Relaxed structures from a DFT study of Si at the Σ11 (113)[1-10] symmetric tilt grain boundary in fcc Rh

They can include metastable forms and reference structures, such as a clean host or a free molecule. Learned potentials proposed many of the starting structures, and made any amorphous part.

A periodic cell (Rh167Si), relaxed in r2SCAN with the first 21 atoms held:
168
Lattice="9.4061 4.4566 0 0 8.9132 0 0 0 27.7499" pbc="T T T"
Rh 1.344 3.24 0
Rh 4.031 3.24 0
Rh 6.719 3.24 0
Rh 0 7.696 0
Rh 2.687 7.696 0
Rh 5.375 7.696 0
Rh 8.062 7.696 0
Rh 0 1.211 1.266
Rh 1.344 5.667 1.266
Rh 4.031 5.668 1.266
Rh 6.719 5.668 1.266
Rh 2.687 10.124 1.266
Rh 5.375 10.124 1.266
Rh 8.062 10.124 1.266
Rh 0 1.211 26.484
Rh 1.344 5.667 26.484
Rh 4.031 5.668 26.484
Rh 6.719 5.668 26.484
Rh 2.687 10.124 26.484
Rh 5.375 10.124 26.484
Rh 8.062 10.124 26.484
Rh 2.686 3.65 2.327
Rh 5.373 3.65 2.328
Rh 1.342 8.105 2.328
Rh 4.03 8.106 2.328
Rh 6.717 8.107 2.328
Rh 9.404 8.107 2.327
Rh 8.06 12.562 2.328
Rh 1.343 1.628 3.508
Rh 2.688 6.084 3.509
Rh 5.377 6.085 3.511
Rh 8.061 6.084 3.508
Rh 4.031 10.541 3.508
Rh 6.716 10.542 3.512
Rh 9.405 10.541 3.51
Rh 1.342 4.051 4.648
Rh 4.029 4.051 4.647
Rh 6.718 4.051 4.649
Rh 2.686 8.507 4.649
Rh 5.373 8.508 4.649
Rh 8.062 8.508 4.647
Rh 9.405 12.964 4.649
Rh -0.001 2.026 5.792
Rh 2.683 2.026 5.792
Rh 1.341 6.482 5.796
Rh 4.03 6.482 5.795
Rh 6.719 6.483 5.797
Rh 5.37 10.94 5.796
Rh 8.059 10.939 5.795
Rh 2.686 4.456 6.943
Rh 5.374 4.457 6.941
Rh 8.063 4.457 6.938
Rh 1.342 8.916 6.945
Rh 4.028 8.913 6.939
Rh 6.717 8.914 6.941
Rh 9.404 8.913 6.943
Rh 1.343 2.436 8.091
Rh 4.037 2.43 8.077
Rh 2.689 6.889 8.089
Rh 5.376 6.886 8.09
Rh 8.055 6.886 8.077
Rh 6.716 11.342 8.09
Rh 9.403 11.345 8.09
Rh 0.003 0.412 9.235
Rh 1.342 4.871 9.236
Rh 4.028 4.863 9.237
Rh 6.718 4.86 9.237
Rh 2.681 9.325 9.235
Rh 5.373 9.316 9.237
Rh 8.063 9.319 9.236
Rh 0.013 2.836 10.38
Rh 2.672 2.836 10.378
Rh 5.365 2.835 10.372
Rh 1.342 7.277 10.378
Rh 4.027 7.295 10.367
Rh 6.725 7.291 10.372
Rh 8.063 11.751 10.367
Rh 8.062 5.27 11.544
Rh 4.029 9.726 11.543
Rh 1.342 0.846 11.58
Rh 0.015 5.243 11.577
Rh 2.669 5.242 11.577
Rh 5.364 5.267 11.554
Rh 6.727 9.723 11.554
Si 1.344 3.234 12.554
Rh 4.005 3.233 12.617
Rh 6.72 3.25 12.609
Rh 2.689 7.71 12.61
Rh 5.369 7.707 12.609
Rh 8.085 7.689 12.617
Rh 9.401 12.167 12.61
Rh 1.34 5.703 13.875
Rh 4.034 5.673 13.876
Rh 6.712 5.679 13.875
Rh 9.388 5.691 13.864
Rh 2.698 10.15 13.863
Rh 5.374 10.136 13.875
Rh 8.052 10.13 13.876
Rh 1.341 3.291 14.972
Rh 4.038 3.261 15.149
Rh 6.721 3.259 15.143
Rh 2.687 7.719 15.141
Rh 5.368 7.715 15.143
Rh 8.05 7.717 15.15
Rh 9.401 12.175 15.142
Rh 1.342 0.838 16.173
Rh 0.008 5.27 16.19
Rh 2.677 5.27 16.189
Rh 5.375 5.278 16.202
Rh 8.067 5.278 16.202
Rh 4.024 9.734 16.201
Rh 6.717 9.735 16.202
Rh 0.006 2.84 17.369
Rh 2.678 2.84 17.368
Rh 5.375 2.84 17.38
Rh 1.342 7.293 17.377
Rh 4.027 7.296 17.382
Rh 6.715 7.297 17.38
Rh 8.063 11.752 17.382
Rh 0.003 0.416 18.513
Rh 1.342 4.87 18.514
Rh 4.027 4.871 18.515
Rh 6.719 4.87 18.52
Rh 2.682 9.329 18.512
Rh 5.372 9.326 18.521
Rh 8.064 9.328 18.515
Rh 1.343 2.442 19.654
Rh 4.028 2.441 19.658
Rh -0.001 6.897 19.664
Rh 2.687 6.897 19.664
Rh 5.374 6.895 19.664
Rh 8.065 6.897 19.658
Rh 6.718 11.352 19.664
Rh -0.001 4.464 20.809
Rh 2.685 4.463 20.809
Rh 5.373 4.463 20.809
Rh 8.063 4.463 20.81
Rh 1.342 8.921 20.807
Rh 4.028 8.919 20.81
Rh 6.717 8.92 20.809
Rh 0 2.031 21.955
Rh 2.684 2.03 21.956
Rh 1.342 6.487 21.956
Rh 4.029 6.486 21.958
Rh 6.72 6.487 21.951
Rh 5.369 10.944 21.951
Rh 8.06 10.942 21.958
Rh 1.342 4.056 23.102
Rh 4.029 4.056 23.101
Rh 6.718 4.056 23.1
Rh 2.686 8.513 23.101
Rh 5.373 8.512 23.1
Rh 8.062 8.512 23.101
Rh 9.405 12.969 23.102
Rh 1.342 1.631 24.242
Rh 2.686 6.087 24.242
Rh 5.374 6.087 24.241
Rh 8.06 6.088 24.241
Rh 4.031 10.544 24.241
Rh 6.717 10.544 24.241
Rh 9.405 10.543 24.242
Rh 2.686 3.65 25.423
Rh 5.373 3.65 25.422
Rh 1.342 8.106 25.423
Rh 4.029 8.106 25.422
Rh 6.716 8.107 25.422
Rh 9.403 8.106 25.423
Rh 8.06 12.563 25.422

A periodic cell (Rh167Si), relaxed in r2SCAN with the first 21 atoms held:
168
Lattice="9.4061 4.4566 0 0 8.9132 0 0 0 27.7499" pbc="T T T"
Rh 1.344 3.24 0
Rh 4.031 3.24 0
Rh 6.719 3.24 0
Rh 0 7.696 0
Rh 2.687 7.696 0
Rh 5.375 7.696 0
Rh 8.062 7.696 0
Rh 0 1.211 1.266
Rh 1.344 5.667 1.266
Rh 4.031 5.668 1.266
Rh 6.719 5.668 1.266
Rh 2.687 10.124 1.266
Rh 5.375 10.124 1.266
Rh 8.062 10.124 1.266
Rh 0 1.211 26.484
Rh 1.344 5.667 26.484
Rh 4.031 5.668 26.484
Rh 6.719 5.668 26.484
Rh 2.687 10.124 26.484
Rh 5.375 10.124 26.484
Rh 8.062 10.124 26.484
Rh 2.686 3.65 2.326
Rh 5.372 3.65 2.326
Rh 1.343 8.106 2.326
Rh 4.029 8.106 2.326
Rh 6.717 8.106 2.326
Rh 9.405 8.107 2.325
Rh 8.061 12.563 2.326
Rh 1.344 1.63 3.507
Rh 2.687 6.085 3.509
Rh 5.375 6.084 3.508
Rh 8.066 6.086 3.512
Rh 4.03 10.543 3.507
Rh 6.714 10.543 3.511
Rh 9.404 10.541 3.508
Rh 1.342 4.052 4.65
Rh 4.03 4.052 4.65
Rh 6.719 4.052 4.647
Rh 0.001 8.509 4.645
Rh 5.372 8.509 4.645
Rh 8.06 8.508 4.647
Rh 2.686 8.511 4.651
Rh 2.685 2.033 5.795
Rh 1.34 6.484 5.794
Rh 4.03 6.485 5.793
Rh 6.716 6.482 5.792
Rh 9.401 6.483 5.787
Rh 5.375 10.94 5.787
Rh 8.06 10.938 5.792
Rh 2.686 4.468 6.94
Rh 5.374 4.46 6.944
Rh 8.064 4.458 6.944
Rh 1.347 8.924 6.94
Rh 4.025 8.924 6.94
Rh 6.714 8.914 6.944
Rh 9.405 8.917 6.943
Rh 1.355 2.44 8.108
Rh 4.018 2.44 8.108
Rh 0 6.901 8.08
Rh 2.687 6.886 8.084
Rh 5.373 6.901 8.08
Rh 8.065 6.896 8.083
Rh 6.714 11.352 8.083
Rh 1.359 4.848 9.245
Rh 4.013 4.848 9.244
Rh 6.714 4.87 9.229
Rh 9.405 4.871 9.228
Rh 5.373 9.327 9.228
Rh 8.065 9.327 9.229
Rh 2.686 9.35 9.25
Si 2.684 2.839 10.347
Rh 0.021 2.838 10.363
Rh 5.348 2.838 10.363
Rh 1.343 7.294 10.366
Rh 4.027 7.294 10.366
Rh 6.708 7.294 10.366
Rh 8.069 11.751 10.367
Rh 1.354 0.835 11.534
Rh 2.685 5.261 11.537
Rh 5.372 5.269 11.547
Rh 8.063 5.271 11.547
Rh 4.018 9.748 11.535
Rh 6.715 9.728 11.546
Rh 9.405 9.726 11.547
Rh 1.36 3.251 12.572
Rh 4.01 3.251 12.571
Rh 6.712 3.252 12.603
Rh 0 7.707 12.609
Rh 2.685 7.722 12.607
Rh 5.369 7.707 12.608
Rh 8.063 7.709 12.603
Rh 1.344 5.676 13.87
Rh 4.024 5.676 13.87
Rh 6.71 5.691 13.863
Rh 9.402 5.692 13.867
Rh 2.684 10.13 13.864
Rh 5.372 10.149 13.867
Rh 8.063 10.148 13.862
Rh 1.343 3.253 15.131
Rh 4.026 3.253 15.131
Rh 6.715 3.257 15.137
Rh 2.684 7.707 15.136
Rh 5.371 7.714 15.136
Rh 8.06 7.714 15.136
Rh 9.403 12.171 15.137
Rh 1.341 0.818 16.193
Rh 2.686 5.273 16.193
Rh 5.373 5.274 16.194
Rh 8.06 5.274 16.193
Rh 4.031 9.731 16.193
Rh 6.718 9.73 16.193
Rh 9.405 9.73 16.194
Rh 2.685 2.841 17.372
Rh 5.374 2.836 17.375
Rh 1.342 7.294 17.377
Rh 4.029 7.294 17.376
Rh 6.716 7.293 17.377
Rh 9.402 7.292 17.375
Rh 8.06 11.75 17.377
Rh 1.341 4.87 18.516
Rh 4.03 4.87 18.516
Rh 6.717 4.868 18.516
Rh 9.404 4.869 18.516
Rh 2.686 9.326 18.515
Rh 5.373 9.325 18.517
Rh 8.06 9.325 18.516
Rh 1.344 2.439 19.658
Rh 4.028 2.439 19.658
Rh 2.686 6.896 19.662
Rh 5.375 6.895 19.662
Rh 8.062 6.894 19.663
Rh 6.717 11.351 19.663
Rh 9.404 11.351 19.663
Rh 2.686 4.462 20.808
Rh 5.373 4.461 20.808
Rh 8.06 4.462 20.809
Rh 1.342 8.919 20.808
Rh 4.029 8.919 20.808
Rh 6.717 8.919 20.809
Rh 9.404 8.918 20.808
Rh 2.685 2.029 21.955
Rh 1.341 6.486 21.955
Rh 4.029 6.485 21.955
Rh 6.716 6.486 21.956
Rh 9.404 6.486 21.956
Rh 5.372 10.942 21.956
Rh 8.06 10.942 21.956
Rh 1.342 4.055 23.101
Rh 4.029 4.055 23.101
Rh 6.717 4.055 23.101
Rh 2.686 8.512 23.1
Rh 5.373 8.512 23.101
Rh 8.061 8.511 23.101
Rh 9.405 12.968 23.101
Rh 1.343 1.63 24.241
Rh 2.686 6.086 24.242
Rh 5.374 6.086 24.242
Rh 8.061 6.086 24.242
Rh 4.03 10.543 24.242
Rh 6.718 10.543 24.242
Rh 9.405 10.543 24.242
Rh 2.685 3.649 25.423
Rh 5.372 3.649 25.423
Rh 1.342 8.106 25.423
Rh 4.029 8.106 25.423
Rh 6.716 8.106 25.424
Rh 9.404 8.106 25.423
Rh 8.06 12.562 25.424

A periodic cell (Rh167Si), relaxed in r2SCAN with the first 21 atoms held:
168
Lattice="9.4061 4.4566 0 0 8.9132 0 0 0 27.7499" pbc="T T T"
Rh 1.344 3.24 0
Rh 4.031 3.24 0
Rh 6.719 3.24 0
Rh 0 7.696 0
Rh 2.687 7.696 0
Rh 5.375 7.696 0
Rh 8.062 7.696 0
Rh 0 1.211 1.266
Rh 1.344 5.667 1.266
Rh 4.031 5.668 1.266
Rh 6.719 5.668 1.266
Rh 2.687 10.124 1.266
Rh 5.375 10.124 1.266
Rh 8.062 10.124 1.266
Rh 0 1.211 26.484
Rh 1.344 5.667 26.484
Rh 4.031 5.668 26.484
Rh 6.719 5.668 26.484
Rh 2.687 10.124 26.484
Rh 5.375 10.124 26.484
Rh 8.062 10.124 26.484
Rh 2.686 3.649 2.327
Rh 5.375 3.651 2.33
Rh 1.342 8.106 2.325
Rh 4.029 8.106 2.326
Rh 6.715 8.107 2.33
Rh 9.404 8.106 2.327
Rh 8.061 12.563 2.326
Rh 1.343 1.629 3.509
Rh 0 6.085 3.507
Rh 2.687 6.085 3.507
Rh 5.374 6.086 3.508
Rh 8.062 6.086 3.507
Rh 4.03 10.542 3.507
Rh 6.718 10.543 3.508
Rh 1.343 4.052 4.648
Rh 4.031 4.052 4.647
Rh 0 8.51 4.646
Rh 2.685 8.509 4.646
Rh 8.061 8.509 4.648
Rh 6.721 4.054 4.651
Rh 5.37 8.51 4.651
Rh 2.686 2.027 5.795
Rh 1.342 6.486 5.794
Rh 4.028 6.484 5.79
Rh 6.715 6.484 5.792
Rh 9.403 6.483 5.795
Rh 5.374 10.941 5.792
Rh 8.061 10.941 5.79
Rh 2.688 4.46 6.94
Rh 5.374 4.459 6.94
Rh 8.058 4.46 6.935
Rh 1.342 8.919 6.943
Rh 4.033 8.916 6.934
Rh 6.716 8.915 6.94
Rh 9.403 8.917 6.94
Rh 1.343 2.444 8.084
Rh 4.035 2.434 8.086
Rh 0 6.899 8.081
Rh 2.687 6.899 8.081
Rh 5.372 6.888 8.093
Rh 8.058 6.89 8.085
Rh 6.721 11.345 8.092
Rh 1.342 4.87 9.232
Rh 4.025 4.874 9.23
Rh 6.723 4.871 9.233
Rh 5.368 9.327 9.233
Rh 8.065 9.331 9.23
Rh 0.016 0.419 9.253
Rh 2.668 9.332 9.252
Rh 0.004 2.82 10.368
Rh 2.679 2.82 10.368
Rh 5.374 2.84 10.371
Rh 1.342 7.303 10.369
Rh 4.024 7.296 10.369
Rh 6.716 7.297 10.371
Rh 8.066 11.753 10.37
Rh 8.091 5.278 11.547
Rh 3.999 9.735 11.548
Si 1.342 0.815 11.563
Rh 0.006 5.271 11.557
Rh 2.678 5.27 11.557
Rh 5.362 5.275 11.552
Rh 6.729 9.732 11.553
Rh 1.341 3.183 12.582
Rh 4.027 3.256 12.607
Rh 6.724 3.259 12.606
Rh 0.019 7.749 12.592
Rh 2.663 7.748 12.592
Rh 5.365 7.716 12.606
Rh 8.062 7.713 12.607
Rh 0.007 1.229 13.864
Rh 1.34 5.692 13.872
Rh 4.025 5.676 13.878
Rh 6.718 5.683 13.874
Rh 2.673 10.141 13.863
Rh 5.368 10.139 13.873
Rh 8.061 10.132 13.879
Rh 1.341 3.256 15.133
Rh 4.03 3.26 15.135
Rh 6.718 3.257 15.135
Rh 2.684 7.714 15.132
Rh 5.369 7.714 15.135
Rh 8.057 7.715 15.135
Rh 9.403 12.17 15.132
Rh 1.342 0.821 16.196
Rh 0 5.275 16.192
Rh 2.684 5.276 16.192
Rh 5.373 5.275 16.197
Rh 8.06 5.275 16.2
Rh 4.03 9.732 16.2
Rh 6.718 9.732 16.197
Rh 2.686 2.837 17.378
Rh 5.375 2.838 17.377
Rh 1.342 7.293 17.379
Rh 4.027 7.294 17.377
Rh 6.714 7.295 17.377
Rh 9.404 7.294 17.378
Rh 8.062 11.75 17.377
Rh 1.342 4.87 18.517
Rh 4.029 4.869 18.518
Rh 6.719 4.87 18.514
Rh 9.405 4.869 18.518
Rh 2.684 9.325 18.518
Rh 5.371 9.327 18.514
Rh 8.061 9.326 18.518
Rh 1.343 2.439 19.663
Rh 4.03 2.439 19.662
Rh 0 6.896 19.663
Rh 2.686 6.896 19.663
Rh 5.374 6.896 19.663
Rh 8.062 6.895 19.662
Rh 6.718 11.352 19.663
Rh 2.687 4.462 20.81
Rh 5.374 4.463 20.808
Rh 8.061 4.463 20.81
Rh 1.342 8.919 20.812
Rh 4.029 8.919 20.81
Rh 6.716 8.919 20.807
Rh 9.404 8.919 20.81
Rh 2.685 2.029 21.956
Rh 1.341 6.485 21.957
Rh 4.029 6.486 21.956
Rh 6.716 6.486 21.956
Rh 9.404 6.486 21.956
Rh 5.372 10.943 21.956
Rh 8.06 10.942 21.956
Rh 1.342 4.055 23.103
Rh 4.029 4.055 23.103
Rh 6.717 4.055 23.101
Rh 2.686 8.511 23.102
Rh 5.374 8.512 23.101
Rh 8.061 8.511 23.102
Rh 9.404 12.968 23.102
Rh 1.342 1.63 24.242
Rh 2.686 6.087 24.242
Rh 5.373 6.087 24.242
Rh 8.061 6.086 24.242
Rh 4.03 10.543 24.242
Rh 6.718 10.543 24.242
Rh 9.405 10.543 24.243
Rh 2.686 3.649 25.424
Rh 5.373 3.65 25.424
Rh 1.341 8.106 25.424
Rh 4.029 8.106 25.424
Rh 6.716 8.106 25.424
Rh 9.404 8.106 25.424
Rh 8.06 12.563 25.424

A periodic cell (Rh167Si), relaxed in r2SCAN with the first 21 atoms held:
168
Lattice="9.4061 4.4566 0 0 8.9132 0 0 0 27.7499" pbc="T T T"
Rh 1.344 3.24 0
Rh 4.031 3.24 0
Rh 6.719 3.24 0
Rh 0 7.696 0
Rh 2.687 7.696 0
Rh 5.375 7.696 0
Rh 8.062 7.696 0
Rh 0 1.211 1.266
Rh 1.344 5.667 1.266
Rh 4.031 5.668 1.266
Rh 6.719 5.668 1.266
Rh 2.687 10.124 1.266
Rh 5.375 10.124 1.266
Rh 8.062 10.124 1.266
Rh 0 1.211 26.484
Rh 1.344 5.667 26.484
Rh 4.031 5.668 26.484
Rh 6.719 5.668 26.484
Rh 2.687 10.124 26.484
Rh 5.375 10.124 26.484
Rh 8.062 10.124 26.484
Rh 5.373 3.65 2.325
Rh 2.686 3.65 2.326
Rh 1.341 8.106 2.326
Rh 4.03 8.106 2.326
Rh 6.717 8.108 2.328
Rh 9.405 8.107 2.325
Rh 8.061 12.564 2.328
Rh 1.343 1.63 3.508
Rh 2.687 6.085 3.509
Rh 5.375 6.085 3.508
Rh 8.061 6.087 3.509
Rh 4.031 10.543 3.507
Rh 6.718 10.543 3.509
Rh 9.404 10.542 3.509
Rh 1.342 4.053 4.648
Rh 4.031 4.053 4.647
Rh 6.719 4.055 4.649
Rh -0.001 8.51 4.647
Rh 2.686 8.509 4.646
Rh 5.373 8.509 4.648
Rh 8.06 8.511 4.649
Rh 2.686 2.028 5.792
Rh 1.342 6.485 5.793
Rh 4.028 6.485 5.793
Rh 6.716 6.486 5.794
Rh 9.404 6.486 5.792
Rh 5.372 10.942 5.793
Rh 8.06 10.943 5.795
Rh 2.686 4.461 6.94
Rh 5.375 4.46 6.939
Rh 8.065 4.462 6.945
Rh 1.343 8.918 6.938
Rh 4.029 8.918 6.938
Rh 6.714 8.919 6.944
Rh 9.404 8.917 6.939
Rh 1.341 2.435 8.085
Rh 4.033 2.436 8.085
Rh 0 6.893 8.083
Rh 2.687 6.897 8.089
Rh 5.374 6.894 8.083
Rh 8.06 6.893 8.087
Rh 6.719 11.35 8.088
Rh 1.34 4.869 9.23
Rh 4.032 4.87 9.23
Rh 6.718 4.866 9.231
Rh 9.404 4.869 9.23
Rh 2.686 9.329 9.233
Rh 5.375 9.326 9.23
Rh 8.06 9.322 9.232
Rh 0 2.837 10.375
Rh 2.685 2.837 10.363
Rh 5.371 2.837 10.375
Rh 1.346 7.298 10.373
Rh 4.025 7.298 10.373
Rh 6.714 7.288 10.376
Rh 8.063 11.745 10.376
Rh 2.686 5.268 11.54
Rh 5.376 5.278 11.543
Rh 9.403 9.735 11.543
Rh 1.354 0.822 11.579
Rh 8.068 5.273 11.555
Rh 4.019 9.735 11.577
Rh 6.711 9.73 11.555
Rh 1.367 3.254 12.615
Rh 4.003 3.255 12.614
Rh 6.708 3.254 12.611
Rh 2.686 7.732 12.629
Rh 5.372 7.709 12.611
Rh 8.068 7.71 12.611
Rh 9.404 12.165 12.611
Rh 0.031 1.233 13.873
Rh 1.335 5.679 13.873
Rh 4.032 5.679 13.873
Rh 6.714 5.677 13.874
Si 2.685 10.1 13.875
Rh 5.335 10.146 13.874
Rh 8.06 10.134 13.873
Rh 1.366 3.254 15.134
Rh 4.002 3.253 15.135
Rh 6.707 3.253 15.138
Rh 2.685 7.73 15.122
Rh 5.371 7.708 15.138
Rh 8.067 7.709 15.139
Rh 9.403 12.165 15.138
Rh 1.353 0.823 16.169
Rh 2.686 5.269 16.207
Rh 5.376 5.279 16.205
Rh 8.068 5.274 16.194
Rh 4.019 9.735 16.17
Rh 6.711 9.73 16.194
Rh 9.402 9.735 16.205
Rh 0 2.836 17.374
Rh 2.685 2.837 17.386
Rh 5.371 2.837 17.373
Rh 1.346 7.298 17.376
Rh 4.025 7.298 17.376
Rh 6.714 7.288 17.373
Rh 8.063 11.745 17.373
Rh 1.34 4.867 18.519
Rh 4.031 4.868 18.52
Rh 6.718 4.865 18.518
Rh 9.403 4.868 18.52
Rh 2.685 9.327 18.516
Rh 5.374 9.324 18.519
Rh 8.059 9.321 18.517
Rh 1.341 2.436 19.664
Rh 4.032 2.436 19.664
Rh -0.001 6.893 19.666
Rh 2.686 6.897 19.66
Rh 5.373 6.894 19.666
Rh 8.06 6.893 19.662
Rh 6.718 11.35 19.662
Rh 2.686 4.46 20.81
Rh 5.374 4.46 20.81
Rh 8.064 4.462 20.805
Rh 1.343 8.918 20.812
Rh 4.029 8.918 20.811
Rh 6.713 8.919 20.805
Rh 9.403 8.916 20.81
Rh 2.685 2.027 21.957
Rh 1.342 6.484 21.957
Rh 4.028 6.484 21.956
Rh 6.716 6.485 21.956
Rh 9.404 6.485 21.957
Rh 5.372 10.941 21.957
Rh 8.06 10.942 21.955
Rh 1.341 4.054 23.102
Rh 4.031 4.054 23.102
Rh 6.719 4.055 23.1
Rh 2.686 8.51 23.103
Rh 5.373 8.511 23.101
Rh 8.059 8.512 23.1
Rh 9.405 12.967 23.102
Rh 1.342 1.629 24.242
Rh 2.686 6.085 24.242
Rh 5.375 6.085 24.242
Rh 8.06 6.087 24.241
Rh 4.03 10.542 24.243
Rh 6.718 10.543 24.241
Rh 9.404 10.542 24.242
Rh 2.686 3.649 25.424
Rh 5.373 3.649 25.425
Rh 1.341 8.105 25.424
Rh 4.029 8.105 25.424
Rh 6.717 8.106 25.422
Rh 9.404 8.105 25.425
Rh 8.06 12.563 25.422

A periodic cell (Rh168Si), relaxed in r2SCAN with the first 21 atoms held:
169
Lattice="9.4061 4.4566 0 0 8.9132 0 0 0 27.7499" pbc="T T T"
Rh 1.344 3.24 0
Rh 4.031 3.24 0
Rh 6.719 3.24 0
Rh 0 7.696 0
Rh 2.687 7.696 0
Rh 5.375 7.696 0
Rh 8.062 7.696 0
Rh 0 1.211 1.266
Rh 1.344 5.667 1.266
Rh 4.031 5.668 1.266
Rh 6.719 5.668 1.266
Rh 2.687 10.124 1.266
Rh 5.375 10.124 1.266
Rh 8.062 10.124 1.266
Rh 0 1.211 26.484
Rh 1.344 5.667 26.484
Rh 4.031 5.668 26.484
Rh 6.719 5.668 26.484
Rh 2.687 10.124 26.484
Rh 5.375 10.124 26.484
Rh 8.062 10.124 26.484
Rh -0.001 3.649 2.32
Rh 2.686 3.649 2.319
Rh 5.372 3.649 2.319
Rh 1.342 8.105 2.319
Rh 4.03 8.105 2.319
Rh 6.718 8.105 2.318
Rh 8.06 12.562 2.318
Rh 1.343 1.628 3.497
Rh 0.001 6.085 3.498
Rh 2.687 6.085 3.499
Rh 5.374 6.084 3.498
Rh 8.062 6.084 3.498
Rh 4.031 10.541 3.497
Rh 6.719 10.541 3.497
Rh 1.344 4.051 4.633
Rh 4.03 4.051 4.633
Rh 6.717 4.051 4.631
Rh 0 8.507 4.63
Rh 2.687 8.508 4.631
Rh 5.374 8.507 4.629
Rh 8.063 8.508 4.631
Rh -0.001 2.026 5.772
Rh 2.686 2.027 5.774
Rh 1.344 6.484 5.777
Rh 4.029 6.484 5.777
Rh 6.714 6.482 5.772
Rh 5.373 10.94 5.772
Rh 8.064 10.939 5.772
Rh 0.002 4.459 6.918
Rh 2.687 4.46 6.92
Rh 5.372 4.46 6.918
Rh 8.064 4.458 6.913
Rh 1.345 8.914 6.915
Rh 4.029 8.914 6.915
Rh 6.717 8.914 6.913
Rh 8.053 6.889 8.043
Rh 6.729 11.346 8.043
Rh 1.343 2.432 8.056
Rh 4.033 2.432 8.056
Rh 0.006 6.891 8.061
Rh 2.688 6.887 8.066
Rh 5.371 6.891 8.061
Rh 0 0.408 9.197
Rh 1.346 4.862 9.215
Rh 4.029 4.862 9.215
Rh 6.722 4.872 9.199
Rh 2.688 9.313 9.196
Rh 5.375 9.322 9.197
Rh 8.059 9.329 9.198
Rh 2.687 2.818 10.325
Rh 5.399 2.842 10.298
Rh 6.716 7.302 10.332
Rh 9.381 7.299 10.297
Rh 8.064 11.758 10.332
Rh 1.342 7.28 10.353
Rh 4.033 7.28 10.354
Rh 1.344 0.79 11.494
Rh 2.688 5.269 11.527
Rh 5.402 5.279 11.509
Rh 8.062 5.292 11.517
Rh 4.032 9.702 11.494
Rh 6.721 9.749 11.518
Rh 9.38 9.735 11.509
Rh 1.217 3.133 12.543
Rh 4.157 3.133 12.543
Rh 6.742 3.271 12.596
Rh 2.686 7.745 12.591
Rh 5.402 7.745 12.575
Rh 8.039 7.728 12.595
Rh 9.379 12.202 12.575
Si 2.687 4.214 13.873
Rh 9.376 5.648 13.873
Rh 6.74 5.684 13.873
Rh 1.203 5.868 13.874
Rh 4.17 5.87 13.875
Rh 2.687 10.127 13.873
Rh 5.403 10.104 13.874
Rh 8.039 10.14 13.874
Rh 1.217 3.133 15.206
Rh 4.157 3.134 15.206
Rh 6.741 3.272 15.155
Rh 2.686 7.746 15.16
Rh 5.402 7.745 15.175
Rh 8.039 7.729 15.154
Rh 9.379 12.202 15.175
Rh 2.689 5.271 16.222
Rh 5.403 5.281 16.24
Rh 8.062 5.294 16.231
Rh 9.381 9.737 16.24
Rh 6.721 9.751 16.23
Rh 1.345 0.791 16.255
Rh 4.033 9.704 16.255
Rh 2.688 2.82 17.423
Rh 1.343 7.281 17.395
Rh 4.034 7.281 17.395
Rh 6.718 7.303 17.417
Rh 8.065 11.76 17.417
Rh 5.4 2.843 17.45
Rh 9.383 7.3 17.451
Rh 1.347 4.861 18.535
Rh 4.03 4.862 18.535
Rh 0.001 0.408 18.553
Rh 6.723 4.872 18.551
Rh 2.689 9.312 18.554
Rh 5.376 9.321 18.552
Rh 8.06 9.329 18.552
Rh 1.344 2.433 19.693
Rh 4.034 2.433 19.693
Rh 0.006 6.892 19.688
Rh 2.689 6.888 19.683
Rh 5.371 6.893 19.688
Rh 8.054 6.891 19.706
Rh 6.73 11.347 19.706
Rh 0.003 4.46 20.831
Rh 2.688 4.46 20.829
Rh 5.373 4.46 20.831
Rh 8.064 4.459 20.837
Rh 1.346 8.915 20.834
Rh 4.03 8.915 20.834
Rh 6.717 8.916 20.837
Rh 0 2.026 21.978
Rh 2.687 2.027 21.976
Rh 1.344 6.484 21.974
Rh 4.029 6.484 21.973
Rh 6.715 6.482 21.977
Rh 5.374 10.94 21.977
Rh 8.064 10.939 21.978
Rh 1.345 4.053 23.116
Rh 4.03 4.053 23.116
Rh 6.717 4.052 23.119
Rh 0 8.509 23.12
Rh 2.688 8.51 23.118
Rh 5.374 8.509 23.12
Rh 8.063 8.509 23.119
Rh 1.343 1.629 24.253
Rh 0.001 6.085 24.252
Rh 2.687 6.085 24.252
Rh 5.374 6.085 24.252
Rh 8.061 6.085 24.253
Rh 4.031 10.542 24.253
Rh 6.719 10.541 24.253
Rh -0.001 3.649 25.431
Rh 2.686 3.648 25.431
Rh 5.373 3.648 25.431
Rh 1.342 8.104 25.431
Rh 4.03 8.104 25.431
Rh 6.718 8.104 25.432
Rh 8.06 12.561 25.432
